Relaxed structures from a DFT study of an O vacancy holding one H in amorphous Ga2O3

They can include metastable forms and reference structures, such as a clean host or a free molecule. Learned potentials proposed many of the starting structures, and made any amorphous part.

A periodic cell (72 Ga, 1 H and 107 O atoms, charge +1), relaxed in r2SCAN:
180
Lattice="12.9577 0 0 0 12.9577 0 0 0 12.9577" pbc="T T T"
O 3.443 0.397 0.014
Ga 9.064 2.03 0.047
O 11.805 12.345 0.124
O 1.556 5.273 0.302
O 8.042 7.092 0.26
O 10.429 8.939 0.274
Ga 8.088 11.844 0.381
Ga 0.652 12.069 0.549
O 10.546 3.066 0.594
Ga 3.894 2.036 0.708
O 2.28 2.886 0.72
O 0.16 7.736 0.692
O 2.933 8.121 0.709
O 5.004 10.906 0.673
O 9.248 0.44 0.807
O 8.008 3.332 0.851
Ga 6.221 3.733 0.886
Ga 9.502 4.639 0.919
O 11.418 5.494 1
O 5.795 8.234 0.951
Ga 1.427 8.759 1.536
O 1.106 10.5 1.469
O 6.188 5.413 1.662
O 9.243 11.079 1.725
Ga 10.67 12.498 1.845
Ga 1.656 4.318 1.94
O 6.94 12.366 1.871
O 5.242 2.4 2.013
Ga 12.368 6.667 2.041
Ga 4.324 8.336 1.967
Ga 11.484 2.97 2.126
Ga 8.095 6.962 2.089
Ga 10.38 9.575 2.093
O 0.932 12.832 2.197
O 11.607 1.143 2.468
O 0.308 3.143 2.521
O 9.127 5.432 2.495
O 11.641 10.958 2.498
Ga 5.529 11.233 2.453
O 9.045 8.425 2.749
O 0.869 5.925 2.88
O 11.72 8.161 2.928
O 4.128 6.926 3.123
O 4.453 9.799 3.086
Ga 0.576 1.388 3.17
O 3.008 4.467 3.181
Ga 0.432 11.193 3.18
O 4.644 12.72 3.195
Ga 5.766 1.247 3.321
O 1.95 8.472 3.347
Ga 8.165 12.23 3.282
Ga 5.672 5.934 3.353
O 10.545 3.231 3.694
O 7.157 6.974 3.678
O 9.851 12.766 3.655
Ga 2.374 6.556 3.787
O 2.323 1.536 3.931
O 7.038 10.919 3.99
O 7.392 0.905 4.084
O 2.141 11.375 4.078
Ga 10.855 1.229 4.318
Ga 3.332 3.084 4.336
Ga 9.479 4.657 4.268
Ga 2.995 9.746 4.254
Ga 3.161 12.88 4.284
Ga 8.84 7.846 4.528
Ga 11.802 8.757 4.646
O 7.906 3.764 4.664
O 12.663 0.771 4.761
O 4.864 2.051 4.803
O 5.271 4.955 4.843
O 12.908 10.23 4.773
O 9.885 6.353 4.964
O 10.064 9.342 5.029
Ga 8.203 2.023 5.317
O 2.589 6.718 5.606
Ga 7.404 10.323 5.639
O 9.892 1.623 5.868
O 2.849 3.904 5.883
Ga 6.511 4.092 5.936
O 7.769 8.455 5.882
O 3.628 9.719 5.962
O 3.889 12.727 6.005
Ga 3.95 5.517 6.116
O 11.857 7.822 6.214
O 12.677 2.963 6.348
Ga 5.405 1.107 6.421
Ga 0.341 1.149 6.509
O 10.168 4.361 6.511
Ga 0.455 10.626 6.528
O 6.858 2.323 6.583
Ga 10.989 6.094 6.564
Ga 4.712 11.152 6.745
O 8.716 11.153 6.657
O 4.76 7.135 6.846
O 6.056 9.93 6.842
Ga 10.145 9.921 6.782
O 6.332 12.497 6.836
Ga 6.312 8.064 6.935
O 1.142 12.26 6.928
O 12.794 5.707 7.046
O 1.317 9.047 6.961
Ga 3.145 8.238 7.118
Ga 10.955 2.683 7.234
O 7.29 5.181 7.199
O 1.984 1.661 7.309
O 11.647 10.915 7.26
O 4.838 4.285 7.353
Ga 0.385 7.457 7.368
Ga 3.263 3.075 7.524
Ga 0.436 4.092 7.635
O 11.868 0.946 7.709
Ga 2.668 0.007 7.82
Ga 7.821 12.233 7.944
O 4.438 1.58 7.994
Ga 8.979 4.754 8.049
O 10.17 6.24 8.311
O 9.798 8.978 8.301
O 3.852 11.597 8.328
O 2.124 4.297 8.41
O 2.085 7.124 8.379
Ga 11.245 12.356 8.371
O 9.475 2.904 8.457
Ga 6.096 4.751 8.716
O 6.913 7.944 8.695
O 9.473 12.908 8.739
O 12.18 3.421 8.879
O 4.157 8.799 8.852
O 12.516 7.983 9
Ga 8.234 9.136 9.268
O 7.536 10.866 9.318
O 7.135 0.619 9.425
H 2.061 0.073 9.493
Ga 2.738 5.708 9.547
Ga 10.703 7.6 9.478
Ga 5.462 1.526 9.613
O 7.831 4.928 9.55
O 4.765 5.914 9.613
Ga 9.284 1.615 9.711
Ga 5.357 7.688 9.717
O 1.836 10.046 9.718
Ga 3.686 10.364 9.678
O 5.581 3.347 9.912
Ga 1.105 8.281 10.004
O 11.946 11.813 10.06
Ga 12.475 2.541 10.427
O 9.213 8.335 10.633
Ga 0.528 10.977 10.636
Ga 7.607 12.159 10.64
O 4.328 0.524 10.665
O 10.998 1.396 10.723
O 2.932 4.372 10.921
O 2.084 6.992 10.908
Ga 2.474 0.618 11.134
O 1.24 2.022 11.113
O 8.516 2.418 11.249
Ga 8.124 4.293 11.202
O 11.513 6.932 11.226
O 4.683 10.658 11.174
Ga 4.787 4.427 11.355
O 5.968 8.043 11.387
O 0.091 9.343 11.375
O 9.222 12.053 11.527
Ga 10.957 12.623 11.481
O 12.698 3.997 11.614
O 1.395 12.111 11.813
O 6.613 4.957 12.02
O 9.624 5.001 12.031
Ga 1.611 3.707 12.074
Ga 11.492 5.287 12.068
O 6.683 12.598 12.14
Ga 4.831 12.269 12.244
Ga 11.926 8.332 12.367
Ga 8.766 8.612 12.403
O 4.395 5.958 12.504
Ga 5.766 9.589 12.499
O 7.609 10.062 12.53
O 5.005 3.044 12.597
Ga 2.692 6.575 12.619
Ga 6.127 6.662 12.828

A periodic cell (72 Ga, 1 H and 107 O atoms, charge +1), relaxed in HSE06:
180
Lattice="12.9577 0 0 0 12.9577 0 0 0 12.9577" pbc="T T T"
O 3.459 0.403 0.004
Ga 9.067 2.03 0.054
O 11.795 12.339 0.132
O 1.581 5.277 0.308
O 8.042 7.107 0.264
O 10.43 8.934 0.274
Ga 8.089 11.841 0.375
O 10.542 3.066 0.612
Ga 0.634 12.059 0.561
Ga 3.902 2.041 0.698
O 2.293 2.893 0.718
O 0.157 7.744 0.699
O 2.936 8.117 0.704
O 5.004 10.903 0.66
O 9.242 0.441 0.811
O 8.008 3.339 0.829
Ga 6.222 3.736 0.882
Ga 9.505 4.638 0.918
O 5.787 8.233 0.936
O 11.422 5.501 1.003
Ga 1.436 8.756 1.53
O 1.09 10.491 1.473
O 6.181 5.407 1.658
O 9.249 11.08 1.715
Ga 10.661 12.494 1.85
Ga 1.659 4.315 1.941
O 6.94 12.346 1.86
O 5.251 2.389 1.995
Ga 12.375 6.67 2.045
Ga 4.326 8.328 1.96
Ga 11.487 2.967 2.136
Ga 8.109 6.979 2.089
Ga 10.38 9.576 2.09
O 0.91 12.82 2.206
Ga 5.522 11.234 2.438
O 11.598 1.143 2.477
O 0.313 3.128 2.507
O 9.125 5.44 2.483
O 11.635 10.955 2.508
O 9.056 8.43 2.765
O 0.874 5.923 2.878
O 11.719 8.153 2.937
O 4.13 6.916 3.109
O 4.459 9.793 3.074
Ga 0.571 1.381 3.174
O 2.999 4.453 3.189
Ga 0.428 11.179 3.183
O 4.642 12.715 3.188
Ga 5.752 1.248 3.314
Ga 5.68 5.936 3.347
O 1.966 8.468 3.334
Ga 8.155 12.24 3.271
O 10.549 3.248 3.691
O 7.16 6.98 3.662
O 9.841 12.767 3.651
Ga 2.381 6.549 3.782
O 2.317 1.523 3.927
O 7.39 0.927 4.048
O 7.039 10.941 3.996
O 2.146 11.365 4.065
Ga 3.004 9.742 4.242
Ga 10.851 1.221 4.317
Ga 3.315 3.071 4.34
Ga 9.477 4.669 4.251
Ga 3.16 12.872 4.277
Ga 8.835 7.849 4.541
O 7.914 3.779 4.664
Ga 11.8 8.751 4.651
O 12.657 0.792 4.768
O 4.846 2.034 4.791
O 5.288 4.968 4.844
O 12.907 10.223 4.779
O 9.87 6.351 4.974
O 10.071 9.326 5.059
Ga 8.195 2.034 5.29
O 2.603 6.707 5.595
Ga 7.393 10.35 5.644
O 9.88 1.638 5.847
O 2.865 3.898 5.885
Ga 6.52 4.101 5.936
O 7.74 8.478 5.863
O 3.616 9.712 5.955
O 3.881 12.721 5.996
Ga 3.962 5.516 6.112
O 11.886 7.783 6.191
Ga 5.397 1.106 6.414
O 12.678 2.966 6.373
Ga 0.332 1.153 6.518
O 6.848 2.323 6.547
O 10.174 4.365 6.524
Ga 0.443 10.62 6.535
Ga 10.996 6.086 6.569
Ga 4.689 11.155 6.741
O 8.703 11.164 6.672
O 4.76 7.147 6.838
Ga 10.129 9.938 6.793
O 6.04 9.951 6.832
O 6.328 12.504 6.825
Ga 6.298 8.094 6.934
O 1.125 12.256 6.927
O 1.309 9.049 6.979
O 12.791 5.699 7.085
Ga 3.142 8.232 7.115
Ga 10.95 2.683 7.216
O 7.298 5.158 7.216
O 1.98 1.652 7.314
O 11.636 10.918 7.27
O 4.841 4.293 7.352
Ga 0.386 7.451 7.378
Ga 3.262 3.075 7.522
O 11.846 0.939 7.694
Ga 0.433 4.088 7.665
Ga 2.641 12.954 7.826
O 4.438 1.591 7.98
Ga 7.801 12.248 7.958
Ga 8.988 4.752 8.057
O 10.17 6.243 8.313
O 9.796 8.975 8.299
O 3.83 11.593 8.321
O 2.131 4.293 8.414
O 2.091 7.12 8.373
Ga 11.237 12.36 8.381
O 9.5 2.906 8.461
Ga 6.099 4.74 8.718
O 6.908 7.967 8.687
O 9.468 12.922 8.765
O 12.201 3.401 8.906
O 4.157 8.798 8.852
O 12.517 7.977 9.008
Ga 8.238 9.141 9.268
O 7.556 10.871 9.325
O 7.093 0.592 9.412
H 2.032 0.052 9.504
Ga 2.747 5.712 9.541
Ga 10.704 7.599 9.478
Ga 5.444 1.519 9.604
O 7.837 4.903 9.554
O 4.773 5.917 9.605
Ga 9.358 1.633 9.727
Ga 5.361 7.69 9.713
O 1.838 10.042 9.743
Ga 3.684 10.361 9.675
O 5.571 3.341 9.91
Ga 1.1 8.284 10.011
O 11.946 11.812 10.066
Ga 12.501 2.543 10.454
O 9.22 8.343 10.629
Ga 0.53 10.979 10.647
Ga 7.613 12.175 10.635
O 4.31 0.521 10.654
O 11.032 1.389 10.741
O 2.935 4.389 10.924
O 2.085 6.996 10.901
O 1.26 2.029 11.124
Ga 2.474 0.615 11.154
O 8.546 2.413 11.246
Ga 8.131 4.287 11.209
O 11.511 6.93 11.233
O 4.679 10.656 11.168
Ga 4.792 4.431 11.351
O 5.973 8.047 11.379
O 0.079 9.345 11.373
O 9.22 12.069 11.531
Ga 10.959 12.612 11.488
O 12.707 3.999 11.637
O 1.378 12.118 11.829
O 6.62 4.96 12.014
O 9.632 4.993 12.037
Ga 1.625 3.718 12.081
Ga 11.497 5.288 12.077
O 6.681 12.589 12.133
Ga 4.834 12.262 12.233
Ga 11.927 8.329 12.371
Ga 8.77 8.615 12.397
O 4.407 5.967 12.485
Ga 5.772 9.589 12.491
O 7.614 10.059 12.529
O 5.006 3.059 12.597
Ga 2.704 6.575 12.606
Ga 6.134 6.665 12.82

A periodic cell (72 Ga and 108 O atoms), relaxed in r2SCAN:
180
Lattice="12.9577 0 0 0 12.9577 0 0 0 12.9577" pbc="T T T"
O 3.485 0.443 0.035
Ga 9.061 2.041 0.072
O 11.714 12.331 0.195
O 1.549 5.301 0.308
O 8.049 7.121 0.295
O 10.403 8.978 0.327
Ga 8.068 11.863 0.395
O 10.549 3.072 0.608
O 4.938 10.918 0.615
Ga 0.54 11.997 0.641
Ga 3.92 2.078 0.71
O 2.305 2.929 0.74
O 0.137 7.754 0.678
O 2.917 8.13 0.682
O 8.021 3.377 0.846
O 9.179 0.47 0.879
Ga 6.236 3.779 0.887
Ga 9.527 4.665 0.921
O 5.79 8.275 0.934
O 11.416 5.503 0.998
Ga 1.42 8.733 1.55
O 1.024 10.452 1.566
O 6.219 5.454 1.676
O 9.208 11.088 1.756
Ga 1.638 4.322 1.944
Ga 4.311 8.338 1.938
O 6.901 12.33 1.871
Ga 10.617 12.505 1.888
O 5.259 2.461 2.015
Ga 12.361 6.678 2.031
Ga 8.098 6.966 2.126
Ga 11.467 2.968 2.151
Ga 10.356 9.594 2.152
O 0.882 12.799 2.26
Ga 5.44 11.269 2.383
O 11.568 1.146 2.497
O 0.3 3.125 2.515
O 9.151 5.449 2.509
O 11.594 10.974 2.584
O 9.034 8.436 2.801
O 0.852 5.921 2.869
O 11.712 8.144 2.949
O 4.43 9.814 3.049
O 4.141 6.917 3.08
O 4.58 12.783 3.078
Ga 0.553 1.376 3.191
O 2.969 4.476 3.217
Ga 5.728 1.281 3.318
O 1.965 8.429 3.341
Ga 0.398 11.172 3.259
Ga 8.116 12.225 3.296
Ga 5.68 5.943 3.376
O 10.549 3.25 3.721
O 7.17 6.966 3.724
O 9.802 12.771 3.691
Ga 2.397 6.506 3.762
O 7.363 0.93 4.05
O 2.296 1.531 3.956
O 7.016 10.943 4.047
O 2.142 11.351 4.087
Ga 2.985 9.718 4.241
Ga 10.836 1.214 4.345
Ga 9.479 4.671 4.287
Ga 3.152 12.867 4.253
Ga 3.302 3.081 4.365
Ga 8.844 7.851 4.579
O 7.906 3.776 4.667
Ga 11.828 8.677 4.684
O 12.639 0.745 4.769
O 4.847 2.073 4.8
O 5.256 4.943 4.843
O 12.934 10.149 4.813
O 9.887 6.352 5.013
O 10.113 9.298 5.082
Ga 8.188 2.024 5.3
O 2.618 6.69 5.561
Ga 7.395 10.392 5.702
O 9.87 1.627 5.879
O 2.829 3.875 5.927
Ga 6.496 4.08 5.94
O 7.781 8.505 5.912
O 3.635 9.665 5.936
O 4.028 12.68 5.873
Ga 3.94 5.499 6.139
O 11.941 7.744 6.245
Ga 5.41 1.061 6.41
O 12.699 2.921 6.363
Ga 0.353 1.102 6.504
O 10.194 4.343 6.543
O 6.848 2.312 6.56
Ga 11.029 6.061 6.612
Ga 0.456 10.549 6.569
Ga 4.67 11.129 6.7
O 8.755 11.15 6.709
O 4.804 7.12 6.818
Ga 10.157 9.907 6.818
O 1.146 12.201 6.832
O 6.413 12.497 6.832
Ga 6.322 8.086 6.941
O 6.04 9.947 6.878
O 1.354 9.007 7.04
O 12.814 5.644 7.137
Ga 3.185 8.199 7.122
O 7.306 5.147 7.208
O 2.007 1.565 7.328
Ga 10.967 2.65 7.256
O 11.666 10.877 7.31
O 4.838 4.282 7.36
Ga 0.467 7.383 7.441
Ga 3.274 3.006 7.54
O 11.855 0.895 7.674
Ga 0.462 4.018 7.673
O 4.489 1.584 7.98
Ga 7.848 12.258 7.98
Ga 2.479 12.849 7.993
Ga 8.994 4.734 8.065
O 2.21 6.939 8.226
O 9.818 8.954 8.335
O 3.818 11.575 8.276
O 10.192 6.222 8.353
Ga 11.254 12.335 8.415
O 9.483 2.886 8.479
O 2.128 4.166 8.489
Ga 6.108 4.732 8.716
O 6.934 7.942 8.698
O 4.181 8.776 8.831
O 9.486 12.916 8.786
O 12.18 3.343 8.893
O 12.565 7.938 9.044
Ga 8.244 9.134 9.293
O 7.566 10.867 9.341
O 7.122 0.614 9.45
Ga 2.736 5.686 9.521
Ga 10.723 7.602 9.503
Ga 5.444 1.52 9.617
O 7.843 4.92 9.56
O 4.793 5.899 9.632
Ga 3.693 10.348 9.647
Ga 5.374 7.676 9.712
O 1.71 12.712 9.663
Ga 9.316 1.618 9.757
O 1.879 9.975 9.796
O 5.584 3.346 9.925
O 11.91 11.787 10.094
Ga 0.981 8.384 10.214
Ga 12.482 2.535 10.478
Ga 0.714 11.259 10.509
O 4.269 0.538 10.643
O 9.212 8.347 10.668
Ga 7.591 12.16 10.661
O 11.007 1.389 10.783
O 2.048 7.017 10.873
O 2.936 4.438 10.959
O 4.736 10.682 11.107
Ga 2.407 0.599 11.226
O 1.231 2.063 11.195
Ga 8.138 4.31 11.219
O 8.525 2.434 11.273
Ga 4.805 4.467 11.347
O 11.52 7.016 11.267
O 5.986 8.058 11.377
O 0.034 9.521 11.41
Ga 10.955 12.587 11.505
O 12.696 4.056 11.595
O 9.196 12.091 11.575
O 6.63 4.996 12.025
O 9.641 5.031 12.031
O 1.389 12.104 12.026
Ga 1.61 3.739 12.088
Ga 11.507 5.35 12.065
O 6.662 12.625 12.149
Ga 4.812 12.3 12.196
Ga 11.911 8.46 12.392
Ga 8.757 8.642 12.431
O 4.408 5.996 12.51
Ga 5.752 9.617 12.465
O 7.594 10.088 12.533
O 5.022 3.094 12.599
Ga 2.689 6.58 12.577
Ga 6.14 6.697 12.835

A periodic cell (72 Ga, 1 H and 107 O atoms, charge -1), relaxed in r2SCAN:
180
Lattice="12.9577 0 0 0 12.9577 0 0 0 12.9577" pbc="T T T"
Ga 9.101 2.111 0.152
O 11.8 12.459 0.212
O 1.563 5.261 0.317
O 8.053 7.153 0.265
O 10.395 8.96 0.342
O 3.604 0.277 0.402
Ga 8.104 11.928 0.386
Ga 0.704 12.145 0.486
O 2.952 8.13 0.645
Ga 3.943 2 0.707
O 2.328 2.887 0.709
O 10.574 3.133 0.738
O 0.155 7.8 0.688
O 4.987 10.826 0.679
O 8.037 3.427 0.913
O 9.236 0.532 0.955
Ga 6.235 3.766 0.957
Ga 9.55 4.75 0.977
O 11.393 5.625 0.979
O 5.846 8.241 0.963
O 1.138 10.568 1.43
Ga 1.462 8.824 1.454
O 6.175 5.466 1.675
O 9.291 11.125 1.685
Ga 1.654 4.271 1.936
Ga 4.335 8.356 1.919
O 6.951 12.323 1.862
Ga 10.69 12.505 1.872
O 5.253 2.494 2.074
Ga 12.386 6.713 2.057
Ga 8.012 7.156 2.108
Ga 10.379 9.606 2.155
O 0.814 12.871 2.186
Ga 11.433 3.023 2.337
Ga 5.507 11.245 2.441
O 0.319 3.066 2.501
O 9.057 5.649 2.462
O 11.673 10.953 2.54
O 11.427 1.19 2.721
O 8.97 8.581 2.827
O 0.856 5.899 2.866
O 11.678 8.156 2.971
O 4.105 6.929 3.057
O 4.449 9.788 3.082
O 4.685 12.769 3.14
Ga 0.593 1.382 3.232
O 2.982 4.46 3.202
Ga 0.46 11.217 3.188
Ga 5.808 1.282 3.308
O 1.919 8.462 3.267
Ga 8.154 12.223 3.284
Ga 5.667 5.984 3.368
Ga 2.382 6.514 3.741
O 7.089 7.096 3.713
O 10.75 3.828 3.753
O 9.864 12.451 3.832
O 7.521 1.025 3.919
O 2.338 1.525 3.974
O 2.196 11.407 4.007
O 6.973 11.021 4.055
Ga 9.408 4.923 4.199
Ga 2.942 9.729 4.174
Ga 3.373 3.076 4.343
Ga 3.247 12.891 4.285
Ga 10.925 0.784 4.523
O 7.94 3.873 4.621
Ga 8.756 8.041 4.625
Ga 11.861 8.752 4.692
O 12.763 0.574 4.799
O 4.886 2.024 4.806
O 5.277 4.955 4.829
O 0.063 10.192 4.827
O 9.721 6.5 5.127
O 10.147 9.36 5.085
Ga 8.273 2.12 5.217
O 2.615 6.686 5.55
O 9.961 1.689 5.783
Ga 7.235 10.765 5.825
O 2.881 3.87 5.904
Ga 6.547 4.125 5.927
O 7.684 8.771 5.904
O 3.503 9.598 5.896
O 4.149 12.634 5.88
Ga 3.969 5.509 6.124
O 11.976 7.747 6.212
O 12.756 2.893 6.317
Ga 5.501 1.047 6.416
Ga 0.43 1.091 6.519
O 6.922 2.358 6.48
O 10.224 4.379 6.589
Ga 11.014 6.101 6.599
Ga 0.461 10.588 6.651
O 6.72 12.622 6.676
O 4.818 7.17 6.774
Ga 10.134 9.964 6.809
Ga 4.318 11.038 6.756
O 8.78 11.209 6.778
Ga 6.257 8.276 6.926
O 5.88 10.128 6.931
O 1.234 12.23 6.865
O 12.824 5.645 7.102
Ga 3.155 8.145 7.127
Ga 11.017 2.699 7.234
O 7.334 5.146 7.235
O 1.341 9.03 7.159
O 2.066 1.573 7.323
O 11.64 10.957 7.275
O 4.864 4.304 7.355
Ga 0.46 7.377 7.445
Ga 3.333 2.988 7.514
Ga 0.515 4.027 7.605
O 11.891 0.895 7.664
O 4.592 1.602 7.975
Ga 7.93 12.372 8.043
Ga 9.026 4.755 8.083
O 2.213 6.918 8.256
O 9.863 8.976 8.322
Ga 2.283 12.895 8.307
O 10.211 6.255 8.363
O 3.63 11.519 8.383
O 9.515 2.903 8.484
O 2.166 4.154 8.456
Ga 11.264 12.361 8.472
Ga 6.135 4.727 8.725
O 6.939 8.025 8.66
O 9.517 0.069 8.832
O 12.209 3.376 8.832
O 4.218 8.768 8.805
H 0.716 11.093 8.893
O 12.599 7.9 9.063
Ga 8.285 9.173 9.265
O 7.637 10.91 9.353
O 7.047 0.579 9.474
Ga 2.769 5.628 9.529
Ga 10.748 7.62 9.507
O 7.87 4.93 9.582
O 4.816 5.9 9.617
Ga 5.407 1.516 9.677
Ga 5.412 7.666 9.693
Ga 9.374 1.695 9.818
Ga 3.757 10.274 9.763
O 5.615 3.346 9.942
Ga 1.04 8.28 10.236
O 11.759 11.839 10.188
Ga 12.473 2.61 10.442
O 2.136 9.761 10.39
Ga 0.555 11 10.451
Ga 2.272 0.596 10.636
O 9.232 8.367 10.647
Ga 7.517 12.156 10.706
O 4.21 0.662 10.819
O 11.016 1.493 10.836
O 2.987 4.342 10.94
O 1.997 6.848 10.897
O 1.197 2.067 11.095
O 4.898 10.753 11.113
Ga 8.147 4.32 11.247
O 8.53 2.449 11.331
O 11.503 6.986 11.259
O 12.854 9.44 11.323
Ga 4.832 4.415 11.38
O 5.968 8.053 11.381
O 12.72 4.077 11.592
O 9.148 12.221 11.626
Ga 10.922 12.688 11.574
O 1.34 12.202 11.716
O 6.636 4.996 12.031
Ga 1.644 3.693 12.075
O 9.655 5.008 12.06
Ga 11.512 5.339 12.081
O 6.636 12.661 12.204
Ga 4.784 12.304 12.321
Ga 11.872 8.398 12.405
Ga 8.769 8.659 12.403
O 4.41 5.968 12.499
Ga 5.81 9.62 12.469
O 7.635 10.118 12.505
O 5.064 3.057 12.639
Ga 2.699 6.544 12.599
Ga 6.141 6.678 12.831

A periodic cell (72 Ga, 1 H and 107 O atoms, charge -1), relaxed in HSE06:
180
Lattice="12.9577 0 0 0 12.9577 0 0 0 12.9577" pbc="T T T"
Ga 9.104 2.114 0.16
O 11.788 12.456 0.219
O 1.582 5.258 0.32
O 8.047 7.17 0.269
O 10.396 8.958 0.34
O 3.623 0.284 0.386
Ga 8.104 11.922 0.384
Ga 0.681 12.129 0.498
O 2.945 8.122 0.648
Ga 3.953 2.003 0.695
O 2.342 2.892 0.702
O 0.148 7.802 0.699
O 4.991 10.823 0.673
O 10.566 3.133 0.765
O 8.035 3.433 0.893
O 5.83 8.238 0.948
O 9.233 0.532 0.954
Ga 6.235 3.767 0.953
Ga 9.556 4.749 0.98
O 11.393 5.634 0.977
O 1.121 10.555 1.437
Ga 1.461 8.815 1.459
O 6.163 5.461 1.669
O 9.292 11.126 1.68
Ga 1.663 4.263 1.934
Ga 4.331 8.347 1.914
O 6.953 12.308 1.858
Ga 10.68 12.506 1.877
O 5.268 2.479 2.053
Ga 12.389 6.706 2.065
Ga 8.026 7.168 2.107
Ga 10.379 9.61 2.149
O 0.796 12.856 2.195
Ga 11.447 3.027 2.351
Ga 5.503 11.242 2.43
O 0.333 3.047 2.49
O 9.043 5.648 2.452
O 11.665 10.953 2.545
O 11.42 1.198 2.734
O 8.986 8.579 2.837
O 0.867 5.895 2.859
O 4.105 6.92 3.05
O 11.683 8.148 2.979
O 4.45 9.782 3.071
O 4.686 12.759 3.135
Ga 0.594 1.37 3.236
O 2.981 4.441 3.205
Ga 0.455 11.202 3.191
Ga 5.803 1.274 3.298
O 1.931 8.458 3.265
Ga 8.149 12.225 3.278
Ga 5.673 5.989 3.359
O 10.806 3.917 3.729
Ga 2.388 6.505 3.74
O 7.087 7.108 3.694
O 9.857 12.457 3.822
O 7.517 1.03 3.9
O 2.337 1.507 3.973
O 2.197 11.396 4.005
O 6.975 11.035 4.06
Ga 9.418 4.939 4.187
Ga 2.951 9.724 4.169
Ga 3.364 3.057 4.344
Ga 3.251 12.879 4.28
Ga 10.927 0.772 4.526
O 7.967 3.878 4.621
Ga 8.752 8.045 4.634
Ga 11.855 8.745 4.696
O 12.76 0.59 4.808
O 4.878 2.006 4.789
O 5.305 4.969 4.831
O 0.05 10.191 4.83
O 9.707 6.503 5.137
O 10.149 9.348 5.109
Ga 8.27 2.119 5.198
O 2.632 6.669 5.543
O 9.963 1.708 5.753
Ga 7.228 10.779 5.826
O 2.904 3.859 5.901
Ga 6.568 4.134 5.921
O 7.662 8.782 5.89
O 3.494 9.596 5.896
O 4.151 12.625 5.873
Ga 3.988 5.504 6.119
O 11.99 7.719 6.195
O 12.759 2.897 6.342
Ga 5.5 1.048 6.406
O 6.916 2.362 6.446
Ga 0.424 1.095 6.532
O 10.233 4.383 6.603
Ga 11.015 6.098 6.607
Ga 0.449 10.585 6.652
O 6.729 12.635 6.673
O 4.819 7.183 6.771
Ga 10.125 9.973 6.82
Ga 4.3 11.036 6.757
O 8.77 11.21 6.788
Ga 6.246 8.298 6.928
O 5.87 10.144 6.922
O 1.213 12.228 6.876
O 12.818 5.646 7.138
Ga 3.152 8.138 7.123
Ga 11.019 2.702 7.23
O 7.342 5.128 7.247
O 1.331 9.028 7.152
O 2.058 1.566 7.339
O 11.631 10.956 7.287
O 4.867 4.312 7.355
Ga 3.33 2.987 7.511
Ga 0.455 7.378 7.454
Ga 0.509 4.03 7.631
O 11.871 0.892 7.653
O 4.598 1.615 7.96
Ga 7.923 12.377 8.049
Ga 9.033 4.751 8.091
O 2.211 6.923 8.254
O 9.857 8.975 8.323
Ga 2.259 12.883 8.318
O 2.172 4.161 8.449
O 10.206 6.259 8.366
O 3.611 11.511 8.38
O 9.531 2.901 8.484
Ga 11.259 12.363 8.479
Ga 6.134 4.718 8.725
O 6.933 8.046 8.657
O 9.511 0.074 8.845
O 4.215 8.768 8.808
O 12.22 3.36 8.852
H 0.71 11.116 8.902
O 12.595 7.904 9.069
Ga 8.285 9.179 9.267
O 7.648 10.916 9.361
O 7.025 0.568 9.47
Ga 2.776 5.635 9.523
Ga 10.744 7.621 9.507
O 7.874 4.904 9.585
O 4.82 5.905 9.609
Ga 5.396 1.515 9.667
Ga 5.413 7.669 9.69
Ga 9.409 1.706 9.824
Ga 3.746 10.271 9.761
O 5.603 3.344 9.938
Ga 1.035 8.282 10.24
O 11.752 11.839 10.192
O 2.123 9.765 10.379
Ga 12.484 2.61 10.463
Ga 0.549 11.001 10.463
O 9.235 8.375 10.646
Ga 2.269 0.593 10.653
Ga 7.527 12.171 10.702
O 4.206 0.66 10.808
O 11.033 1.486 10.845
O 2.985 4.357 10.938
O 1.999 6.855 10.893
O 1.206 2.073 11.103
O 4.879 10.744 11.116
O 8.556 2.45 11.331
Ga 8.15 4.317 11.255
O 11.5 6.986 11.261
O 12.854 9.435 11.33
Ga 4.833 4.42 11.375
O 5.971 8.055 11.374
O 12.721 4.078 11.608
O 9.147 12.226 11.63
Ga 10.919 12.683 11.58
O 1.321 12.203 11.733
O 6.638 5.002 12.023
Ga 1.653 3.699 12.077
O 9.66 5.001 12.068
Ga 11.512 5.342 12.085
O 6.637 12.646 12.199
Ga 4.789 12.296 12.314
Ga 11.873 8.392 12.409
Ga 8.771 8.662 12.399
O 4.416 5.976 12.48
Ga 5.813 9.619 12.464
O 7.636 10.113 12.507
O 5.063 3.072 12.637
Ga 2.705 6.542 12.589
Ga 6.142 6.68 12.823
